Relaxed structures: P42/mmc PtS(101) on C2/c BiVO4(010)

2 cells of PtS(101) on 2 of BiVO4(010), with [10-1] along [100]; the film is strained by +4.0% and +2.8% in the plane and −3.4% along its normal. The learned potential PET-MAD placed the film on the substrate, for up to three pairs of terminations. DFT then relaxed up to 6 Å on each side of the interface, with the rest of the substrate held and the rest of the film rigid, and the same atoms of each slab alone.

The interface (16 Bi, 64 O, 32 Pt, 32 S and 16 V atoms), relaxed in r2SCAN+rVV10:
160
Lattice="-5.1087 5.1177 0 -5.112 -5.1177 0 0 0 60.48" pbc="T T F"
O -7.814 1.825 7.641
O -2.704 1.825 7.641
O -4.989 -1.79 7.67
O -4.987 3.327 7.67
V -3.837 -2.558 8.596
Bi -6.379 -0.02 8.627
Bi -1.269 -0.02 8.627
V -3.836 2.559 8.596
O -4.661 -3.889 9.482
O -8.112 -1.245 9.493
O -3.001 -1.245 9.493
O -4.659 1.229 9.482
O -5.63 -1.258 10.439
O -7.146 1.259 10.439
O -2.035 1.259 10.439
O -5.629 3.86 10.439
V -6.392 -2.56 11.338
Bi -8.941 0.001 11.342
Bi -3.83 0.001 11.342
V -6.391 2.558 11.338
O -5.154 -3.247 12.278
O -7.625 -1.872 12.283
O -2.515 -1.872 12.283
O -5.153 1.871 12.278
O -5.111 -0.724 13.37
O -7.665 0.723 13.37
O -2.555 0.723 13.37
O -5.109 4.394 13.37
Bi -3.834 -2.559 14.291
V -6.388 0 14.286
V -1.278 0 14.286
Bi -3.832 2.559 14.291
O -5.676 -3.847 15.208
O -7.101 -1.271 15.208
O -1.991 -1.271 15.208
O -5.675 1.271 15.208
O -4.546 -1.271 16.276
O -8.23 1.271 16.276
O -3.12 1.271 16.276
O -4.544 3.847 16.276
Bi -6.389 -2.559 17.193
V -8.943 0 17.198
V -3.833 0 17.198
Bi -6.387 2.559 17.193
O -5.112 -4.394 18.114
O -7.666 -0.724 18.114
O -2.556 -0.723 18.114
O -5.11 0.723 18.114
O -5.111 -1.835 19.152
O -7.665 1.835 19.152
O -2.555 1.835 19.152
O -5.109 3.282 19.152
V -3.834 -2.559 20.068
Bi -6.388 0 20.073
Bi -1.278 0 20.073
V -3.832 2.559 20.068
O -4.547 -3.829 20.99
O -8.231 -1.288 20.99
O -3.12 -1.288 20.99
O -4.545 1.288 20.99
O -5.676 -1.288 22.058
O -7.1 1.288 22.058
O -1.99 1.288 22.058
O -5.674 3.829 22.058
V -6.389 -2.559 22.98
Bi -8.943 0 22.975
Bi -3.833 0 22.975
V -6.387 2.559 22.98
O -5.112 -3.282 23.896
O -7.666 -1.835 23.896
O -2.555 -1.835 23.896
O -5.11 1.835 23.896
O -2.495 0.754 24.901
O -5.072 -0.765 24.993
O -7.618 0.636 25.006
O -5.195 4.456 24.959
Bi -3.805 -2.512 25.836
V -6.358 -0.046 25.925
V -1.312 0.06 25.915
Bi -3.897 2.621 25.907
O -5.516 -3.796 26.831
O -2.078 -1.216 26.756
O -5.665 1.241 26.79
O -7.107 -1.31 26.893
O -2.877 1.316 27.524
O -4.695 3.845 27.737
O -4.589 -1.341 27.798
O -8.034 1 28.381
V -3.731 0.074 28.487
Bi -6.295 -2.647 28.557
V -9.037 -0.32 28.941
Bi -6.487 2.436 29.065
O -4.772 1.034 29.387
O -2.582 -0.504 29.501
O -5.192 -4.772 29.874
O -8.217 -1.521 29.858
S -3.772 -2.585 31.329
S -6.265 -0.093 31.39
Pt -5.2 -4.264 31.907
Pt -7.902 -1.537 31.936
Pt -6.632 2.161 31.972
Pt -4.079 -0.402 32.126
S -1.777 -0.681 32.533
S -4.357 1.893 32.533
S -5.044 -3.906 34.123
S -7.593 -1.365 34.147
Pt -5.337 -1.657 34.762
Pt -1.48 -0.398 34.799
Pt -7.899 0.898 34.778
Pt -4.081 2.196 34.803
S -3.093 -1.98 35.447
S -5.661 0.584 35.452
S -1.224 -0.1 37.078
S -3.779 2.459 37.078
Pt -6.645 -2.973 37.733
Pt -2.813 -1.689 37.732
Pt -9.199 -0.414 37.733
Pt -5.368 0.87 37.732
S -4.398 -3.284 38.388
S -6.953 -0.725 38.388
S -2.471 -1.348 39.998
S -5.026 1.211 39.998
Pt -4.06 -2.937 40.651
Pt -6.615 -0.378 40.651
Pt -2.779 0.897 40.652
Pt -5.334 3.456 40.652
S -5.645 -4.532 41.307
S -8.199 -1.973 41.307
S -3.718 -2.596 42.917
S -6.272 -0.037 42.917
Pt -5.307 -4.185 43.571
Pt -7.861 -1.626 43.571
Pt -4.026 -0.351 43.572
Pt -6.58 2.208 43.572
S -1.78 -0.662 44.227
S -4.334 1.896 44.227
S -4.965 -3.844 45.837
S -7.519 -1.285 45.837
Pt -5.273 -1.599 46.491
Pt -1.442 -0.316 46.491
Pt -7.827 0.96 46.491
Pt -3.996 2.243 46.491
S -3.026 -1.91 47.146
S -5.581 0.648 47.146
S -1.157 -0.031 48.766
S -3.711 2.528 48.766
Pt -6.573 -2.899 49.383
Pt -2.745 -1.623 49.422
Pt -9.127 -0.34 49.383
Pt -5.299 0.936 49.422
S -4.335 -3.219 49.988
S -6.889 -0.66 49.988
S -2.488 -1.366 51.722
S -5.042 1.193 51.722
Pt -4.121 -3.008 52.204
Pt -6.676 -0.449 52.204
Pt -2.767 0.911 52.233
Pt -5.321 3.47 52.233
S -5.649 -4.536 52.873
S -8.203 -1.977 52.873

The strained slab of P42/mmc PtS(101) alone (32 Pt and 32 S atoms), relaxed in r2SCAN+rVV10:
64
Lattice="-5.1087 5.1177 0 -5.112 -5.1177 0 0 0 34.56" pbc="T T F"
S -3.741 -2.604 6.503
S -6.295 -0.045 6.503
Pt -5.252 -4.12 7.171
Pt -7.807 -1.561 7.171
Pt -4.082 -0.39 7.198
Pt -6.637 2.169 7.198
S -1.789 -0.655 7.68
S -4.343 1.904 7.68
S -5.007 -3.879 9.358
S -7.562 -1.321 9.358
Pt -5.3 -1.617 9.911
Pt -7.854 0.942 9.911
Pt -1.476 -0.348 9.961
Pt -4.031 2.211 9.961
S -3.063 -1.938 10.61
S -5.617 0.621 10.61
S -1.205 -0.086 12.247
S -3.759 2.473 12.247
Pt -6.625 -2.958 12.901
Pt -2.794 -1.675 12.9
Pt -9.179 -0.4 12.901
Pt -5.348 0.884 12.9
S -4.378 -3.27 13.556
S -6.933 -0.711 13.556
S -2.452 -1.334 15.166
S -5.006 1.225 15.166
Pt -4.041 -2.923 15.82
Pt -6.595 -0.364 15.82
Pt -2.76 0.911 15.821
Pt -5.314 3.47 15.821
S -5.625 -4.518 16.476
S -8.18 -1.959 16.476
S -3.698 -2.582 18.086
S -6.253 -0.023 18.086
Pt -5.287 -4.171 18.74
Pt -7.842 -1.612 18.74
Pt -4.006 -0.337 18.74
Pt -6.561 2.222 18.74
S -1.76 -0.648 19.395
S -4.314 1.91 19.395
S -4.945 -3.83 21.005
S -7.499 -1.271 21.005
Pt -5.253 -1.585 21.66
Pt -1.422 -0.302 21.659
Pt -7.807 0.974 21.66
Pt -3.976 2.257 21.659
S -3.007 -1.897 22.315
S -5.561 0.662 22.315
S -1.137 -0.017 23.935
S -3.692 2.542 23.935
Pt -6.553 -2.885 24.552
Pt -2.725 -1.609 24.59
Pt -9.107 -0.326 24.552
Pt -5.279 0.95 24.59
S -4.315 -3.205 25.157
S -6.87 -0.646 25.157
S -2.468 -1.352 26.89
S -5.022 1.207 26.89
Pt -4.102 -2.994 27.373
Pt -6.656 -0.435 27.373
Pt -2.747 0.925 27.402
Pt -5.301 3.484 27.402
S -5.629 -4.522 28.042
S -8.183 -1.963 28.042

The interface (16 Bi, 64 O, 32 Pt, 32 S and 16 V atoms), relaxed in r2SCAN+rVV10:
160
Lattice="-5.1087 5.1177 0 -5.112 -5.1177 0 0 0 60.48" pbc="T T F"
O -8.204 1.145 7.648
O -3.094 1.145 7.648
O -4.595 -1.139 7.653
O -4.593 3.979 7.653
Bi -6.381 -2.555 8.624
V -8.945 0.001 8.591
V -3.835 0.001 8.591
Bi -6.38 2.562 8.624
O -5.147 -4.286 9.496
O -7.616 -0.827 9.477
O -2.506 -0.827 9.477
O -5.145 0.831 9.496
O -5.132 -1.796 10.429
O -7.636 1.801 10.436
O -2.525 1.801 10.436
O -5.131 3.321 10.429
V -3.833 -2.56 11.331
Bi -6.386 -0.001 11.334
Bi -1.275 -0.001 11.334
V -3.831 2.557 11.331
O -4.519 -3.791 12.277
O -8.263 -1.323 12.271
O -3.153 -1.323 12.271
O -4.517 1.327 12.277
O -5.676 -1.288 13.379
O -7.1 1.288 13.379
O -1.99 1.288 13.379
O -5.674 3.829 13.379
V -6.389 -2.559 14.301
Bi -8.943 0 14.296
Bi -3.833 0 14.296
V -6.387 2.559 14.301
O -5.112 -3.282 15.217
O -7.666 -1.835 15.217
O -2.555 -1.835 15.217
O -5.11 1.835 15.217
O -5.111 -0.724 16.256
O -7.665 0.723 16.256
O -2.555 0.723 16.256
O -5.109 4.394 16.256
Bi -3.834 -2.559 17.177
V -6.388 0 17.172
V -1.278 0 17.172
Bi -3.832 2.559 17.177
O -5.676 -3.847 18.094
O -7.101 -1.271 18.094
O -1.991 -1.271 18.094
O -5.675 1.271 18.094
O -4.546 -1.271 19.161
O -8.23 1.271 19.161
O -3.12 1.271 19.161
O -4.544 3.847 19.161
Bi -6.389 -2.559 20.078
V -8.943 0 20.083
V -3.833 0 20.083
Bi -6.387 2.559 20.078
O -5.112 -4.394 20.999
O -7.666 -0.724 20.999
O -2.556 -0.723 20.999
O -5.11 0.723 20.999
O -5.111 -1.835 22.038
O -7.665 1.835 22.038
O -2.555 1.835 22.038
O -5.109 3.282 22.038
V -3.834 -2.559 22.954
Bi -6.388 0 22.959
Bi -1.278 0 22.959
V -3.832 2.559 22.954
O -4.547 -3.829 23.876
O -8.231 -1.288 23.876
O -3.12 -1.288 23.876
O -4.545 1.288 23.876
O -5.64 3.775 24.896
O -5.759 -1.333 25.008
O -2.037 1.243 24.993
O -7.044 1.368 24.958
Bi -3.785 -0.029 25.833
V -6.431 -2.593 25.927
Bi -8.879 0.063 25.902
V -6.327 2.595 25.912
O -5.138 -3.293 26.784
O -2.502 -1.759 26.754
O -5.065 1.678 26.824
O -7.695 -1.843 26.896
O -5.075 4.15 27.506
O -7.665 0.86 27.73
O -2.615 0.752 27.793
O -5.377 -0.914 28.353
V -1.201 -0.114 28.478
Bi -3.917 2.459 28.551
V -6.701 0.079 28.923
Bi -3.945 -2.473 29.041
O -5.346 -4.198 29.376
O -1.774 -1.27 29.488
O -7.892 -0.752 29.843
O -6.044 1.336 29.865
S -3.858 -0.091 31.318
S -6.479 -2.712 31.377
Pt -7.918 -1.07 31.923
Pt -5.533 1.341 31.897
Pt -4.226 -2.341 31.961
Pt -1.675 0.22 32.114
S -9.601 0.501 32.521
S -7.062 3.035 32.523
S -7.749 -1.381 34.134
S -5.175 1.184 34.112
Pt -2.927 1.48 34.749
Pt -5.488 -1.071 34.765
Pt -9.301 0.224 34.792
Pt -6.779 2.737 34.788
S -5.8 -3.31 35.441
S -3.248 -0.764 35.437
S -9.035 -0.078 37.067
S -6.479 2.481 37.067
Pt -5.515 -3.606 37.721
Pt -2.959 -1.047 37.721
Pt -6.789 0.236 37.722
Pt -4.233 2.795 37.722
S -7.098 -2.011 38.377
S -4.542 0.548 38.377
S -5.173 -3.947 39.987
S -2.616 -1.388 39.987
Pt -6.761 -2.358 40.641
Pt -4.205 0.201 40.641
Pt -8.035 1.484 40.641
Pt -5.479 4.043 40.641
S -8.344 -0.763 41.296
S -5.788 1.796 41.296
S -6.418 -2.699 42.907
S -3.863 -0.14 42.907
Pt -4.172 -2.385 43.561
Pt -8.006 -1.11 43.56
Pt -1.616 0.174 43.561
Pt -5.45 1.449 43.56
S -9.59 0.485 44.216
S -7.034 3.044 44.216
S -7.664 -1.451 45.826
S -5.108 1.108 45.826
Pt -5.418 -1.137 46.481
Pt -9.252 0.138 46.48
Pt -2.862 1.422 46.481
Pt -6.696 2.697 46.48
S -5.727 -3.385 47.136
S -3.171 -0.826 47.136
S -8.968 -0.146 48.755
S -6.412 2.413 48.755
Pt -5.446 -3.672 49.411
Pt -2.89 -1.113 49.411
Pt -6.717 0.162 49.372
Pt -4.161 2.721 49.372
S -7.035 -2.076 49.977
S -4.479 0.482 49.977
S -5.189 -3.929 51.711
S -2.633 -1.37 51.711
Pt -6.822 -2.287 52.193
Pt -4.266 0.272 52.193
Pt -8.022 1.471 52.222
Pt -5.466 4.029 52.222
S -8.348 -0.759 52.862
S -5.792 1.8 52.862
